Relaxed structures: Cmcm YGe(010) on Fm-3m NaBr(110)

3 cells of YGe(010) on 2 of NaBr(110), with [100] along [1-10]; the film is strained by −0.4% and −2.6% in the plane and +0.7% along its normal. The learned potential PET-MAD placed the film on the substrate, for up to three pairs of terminations. DFT then relaxed up to 6 Å on each side of the interface, with the rest of the substrate held and the rest of the film rigid, and the same atoms of each slab alone.

The interface (18 Br, 18 Ge, 18 Na and 18 Y atoms), relaxed in r2SCAN+rVV10:
72
Lattice="4.165 0 0 0 11.7803 0 0 0 48" pbc="T T F"
Br 0.007 2.943 7.363
Br 0.007 8.834 7.363
Na 4.161 0 7.591
Na 4.161 5.89 7.591
Na 2.09 2.946 9.395
Na 2.09 8.836 9.395
Br 2.081 -0.001 9.523
Br 2.081 5.889 9.523
Na 4.162 -0.001 11.607
Br 0.001 2.944 11.556
Na 4.162 5.889 11.607
Br 0.001 8.834 11.556
Br 2.083 0 13.659
Na 2.083 2.945 13.659
Br 2.083 5.89 13.659
Na 2.083 8.835 13.659
Na 0 0 15.742
Br 0 2.945 15.742
Na 0 5.89 15.742
Br 0 8.835 15.742
Br 2.083 0 17.824
Na 2.083 2.945 17.824
Br 2.083 5.89 17.824
Na 2.083 8.835 17.824
Na 4.148 0.003 19.917
Br 0.056 2.947 19.887
Na 4.143 5.888 19.923
Br 0.037 8.834 19.945
Na 2.253 2.944 21.956
Br 2.029 5.917 22.007
Na 2.188 8.835 22.005
Br 2.04 11.756 21.99
Br 0.33 2.927 23.993
Na 3.854 0.131 24.17
Na 3.835 5.707 24.195
Br 0.913 8.886 24.527
Y 1.202 2.959 26.894
Y 1.23 7.01 27.029
Y 1.231 10.693 27.036
Ge 3.297 0.949 27.373
Ge 3.296 4.971 27.365
Ge 3.304 8.85 27.736
Ge 3.311 2.959 29.369
Ge 3.31 6.88 29.384
Ge 3.31 10.82 29.384
Y 1.227 1.018 29.896
Y 1.227 4.903 29.892
Y 1.226 8.848 30.012
Y 3.312 2.96 32.335
Y 3.312 6.887 32.335
Y 3.312 10.814 32.335
Ge 1.229 0.996 32.93
Ge 1.229 4.923 32.93
Ge 1.229 8.85 32.93
Ge 1.229 2.961 34.734
Ge 1.229 6.888 34.734
Ge 1.229 10.815 34.734
Y 3.312 0.997 35.329
Y 3.312 4.924 35.329
Y 3.312 8.851 35.329
Y 1.231 2.961 37.705
Y 1.231 6.888 37.705
Y 1.231 10.814 37.705
Ge 3.312 0.999 38.301
Ge 3.312 4.925 38.301
Ge 3.312 8.852 38.301
Ge 3.313 2.962 40.151
Ge 3.313 6.889 40.151
Ge 3.313 10.816 40.151
Y 1.23 1.001 40.628
Y 1.23 4.928 40.628
Y 1.23 8.854 40.628

The strained slab of Cmcm YGe(010) alone (18 Ge and 18 Y atoms), relaxed in r2SCAN+rVV10:
36
Lattice="4.165 0 0 0 11.7803 0 0 0 26.88" pbc="T T F"
Y 1.249 2.959 6.652
Y 1.249 6.886 6.652
Y 1.249 10.812 6.652
Ge 3.332 0.996 7.103
Ge 3.332 4.922 7.103
Ge 3.332 8.849 7.103
Ge 3.332 2.959 8.98
Ge 3.332 6.886 8.98
Ge 3.332 10.812 8.98
Y 1.249 0.995 9.551
Y 1.249 4.922 9.551
Y 1.249 8.849 9.551
Y 3.331 2.957 11.942
Y 3.331 6.884 11.942
Y 3.331 10.811 11.942
Ge 1.248 0.993 12.537
Ge 1.248 4.92 12.537
Ge 1.248 8.847 12.537
Ge 1.248 2.958 14.341
Ge 1.248 6.885 14.341
Ge 1.248 10.811 14.341
Y 3.331 0.994 14.936
Y 3.331 4.921 14.936
Y 3.331 8.848 14.936
Y 1.25 2.958 17.312
Y 1.25 6.884 17.312
Y 1.25 10.811 17.312
Ge 3.331 0.995 17.909
Ge 3.331 4.922 17.909
Ge 3.331 8.849 17.909
Ge 3.332 2.959 19.758
Ge 3.332 6.886 19.758
Ge 3.332 10.812 19.758
Y 1.249 0.998 20.236
Y 1.249 4.924 20.236
Y 1.249 8.851 20.236

The interface (18 Br, 18 Ge, 18 Na and 18 Y atoms), relaxed in r2SCAN+rVV10:
72
Lattice="4.165 0 0 0 11.7803 0 0 0 48" pbc="T T F"
Br 0.007 2.943 7.107
Br 0.007 8.834 7.107
Na 4.161 0 7.335
Na 4.161 5.89 7.335
Na 2.09 2.946 9.139
Na 2.09 8.836 9.139
Br 2.081 -0.001 9.267
Br 2.081 5.889 9.267
Br 0.001 2.944 11.3
Br 0.001 8.834 11.3
Na 4.162 -0.001 11.351
Na 4.162 5.889 11.351
Br 2.083 0 13.403
Na 2.083 2.945 13.403
Br 2.083 5.89 13.403
Na 2.083 8.835 13.403
Na 0 0 15.486
Br 0 2.945 15.486
Na 0 5.89 15.486
Br 0 8.835 15.486
Br 2.083 0 17.568
Na 2.083 2.945 17.568
Br 2.083 5.89 17.568
Na 2.083 8.835 17.568
Na 0.002 0 19.615
Br 4.163 2.959 19.675
Na 0.003 5.88 19.667
Br 4.163 8.809 19.658
Na 2.074 8.848 21.733
Br 2.087 11.765 21.652
Na 2.072 2.904 21.782
Br 2.092 5.877 21.833
Na 0.016 11.749 23.668
Br 4.146 2.785 23.814
Br 4.148 8.938 23.756
Na 0.023 5.929 23.857
Y 4.123 9.609 26.634
Ge 2.041 11.663 26.579
Y 4.123 1.93 26.678
Ge 2.04 7.617 26.836
Ge 2.04 3.902 26.9
Y 4.122 5.762 27.368
Y 2.04 11.65 29.5
Y 2.04 3.75 29.703
Y 2.04 7.772 29.671
Ge 4.122 1.782 30.295
Ge 4.122 9.732 30.297
Ge 4.122 5.766 30.352
Ge 4.122 3.796 32.083
Ge 4.122 7.723 32.083
Ge 4.122 11.65 32.083
Y 2.04 1.832 32.678
Y 2.04 5.759 32.678
Y 2.04 9.686 32.678
Y 4.123 3.795 35.066
Y 4.123 7.722 35.066
Y 4.123 11.649 35.066
Ge 2.04 1.831 35.661
Ge 2.04 5.758 35.661
Ge 2.04 9.685 35.661
Ge 2.041 3.796 37.426
Ge 2.041 7.723 37.426
Ge 2.041 11.65 37.426
Y 4.124 1.829 38.072
Y 4.124 5.756 38.072
Y 4.124 9.683 38.072
Y 2.044 3.796 40.679
Y 2.044 7.723 40.679
Y 2.044 11.649 40.679
Ge 4.127 1.832 40.893
Ge 4.127 5.759 40.893
Ge 4.127 9.686 40.893

The strained slab of Cmcm YGe(010) alone (18 Ge and 18 Y atoms), relaxed in r2SCAN+rVV10:
36
Lattice="4.165 0 0 0 11.7803 0 0 0 28" pbc="T T F"
Ge 2.04 3.776 6.977
Ge 2.041 7.702 6.973
Ge 2.041 11.629 6.975
Y 4.122 1.811 7.185
Y 4.121 5.737 7.185
Y 4.122 9.665 7.183
Y 2.038 3.766 9.803
Y 2.038 7.694 9.8
Y 2.038 11.62 9.801
Ge 4.119 1.806 10.451
Ge 4.118 5.733 10.452
Ge 4.118 9.66 10.451
Ge 4.119 3.768 12.217
Ge 4.119 7.695 12.217
Ge 4.119 11.622 12.217
Y 2.036 1.804 12.812
Y 2.036 5.731 12.812
Y 2.036 9.658 12.812
Y 4.119 3.768 15.199
Y 4.119 7.694 15.199
Y 4.119 11.621 15.199
Ge 2.037 1.804 15.795
Ge 2.037 5.73 15.795
Ge 2.037 9.657 15.795
Ge 2.037 3.768 17.56
Ge 2.037 7.695 17.56
Ge 2.037 11.622 17.56
Y 4.12 1.801 18.205
Y 4.12 5.728 18.205
Y 4.12 9.655 18.205
Y 2.04 3.768 20.813
Y 2.04 7.695 20.813
Y 2.04 11.621 20.813
Ge 4.124 1.804 21.026
Ge 4.124 5.731 21.026
Ge 4.124 9.658 21.026
